Relaxed point defects in CaNb2Ir2 (I4/mmm)

Each is one defect in a periodic cell, named by the atoms that it adds and removes. Nearby atoms may have rearranged, and its site needn't be the most stable one. Unless it was free, the lattice is the bulk crystal's, which may come from another functional.

One Nb vacancy (Ca10Ir20Nb19), relaxed in r2SCAN:
49
Lattice="-8.9186 4.4593 0 -6.689 -6.689 -5.1792 -11.1483 -6.689 5.1792" pbc="T T T"
Ir -9.104 -4.449 -3.955
Ir -13.396 -4.431 -3.882
Nb -11.117 -8.894 -2.578
Nb -17.835 -6.684 -2.605
Nb -13.374 -6.661 -2.56
Nb -8.863 -6.613 -2.598
Nb -15.616 -4.455 -2.595
Nb -11.17 -4.432 -2.596
Nb -8.861 -2.29 -2.583
Nb -13.436 -2.164 -2.577
Nb -11.124 -0.021 -2.59
Ir -15.606 -11.148 -1.329
Ir -20.046 -6.688 -1.292
Ir -15.618 -6.706 -1.287
Ir -11.127 -6.678 -1.299
Ir -11.147 -2.228 -1.297
Ir -11.162 2.225 -1.296
Ir -15.614 -2.399 -1.235
Ir -6.687 -2.062 -1.226
Ca -8.774 -4.457 -0.08
Ca -13.501 0.004 -0.069
Ca -13.388 -8.951 0.009
Ca -22.292 -8.916 0.013
Ca -17.819 -4.45 -0.008
Ca -13.404 -4.441 -0.007
Ca -8.897 -0.014 -0.006
Ca -4.463 0.004 0.006
Ca -17.842 -13.233 0.071
Ca -17.839 -9.069 0.077
Ir -15.425 -11.155 1.234
Ir -20.048 -6.708 1.296
Ir -15.609 -6.727 1.298
Ir -11.149 -6.707 1.285
Ir -15.602 -2.24 1.325
Ir -11.146 -2.224 1.278
Ir -6.676 -2.208 1.337
Ir -11.152 2.253 1.295
Nb -11.149 -4.469 2.547
Nb -15.665 -8.998 2.599
Nb -17.836 -6.696 2.592
Nb -13.393 -6.726 2.576
Nb -20.073 -4.469 2.604
Nb -15.623 -4.486 2.587
Nb -17.844 -2.231 2.586
Nb -13.362 -2.226 2.59
Nb -8.923 -2.227 2.584
Nb -15.584 0.007 2.592
Ir -13.383 -4.472 3.839
Ir -17.846 -4.443 3.895
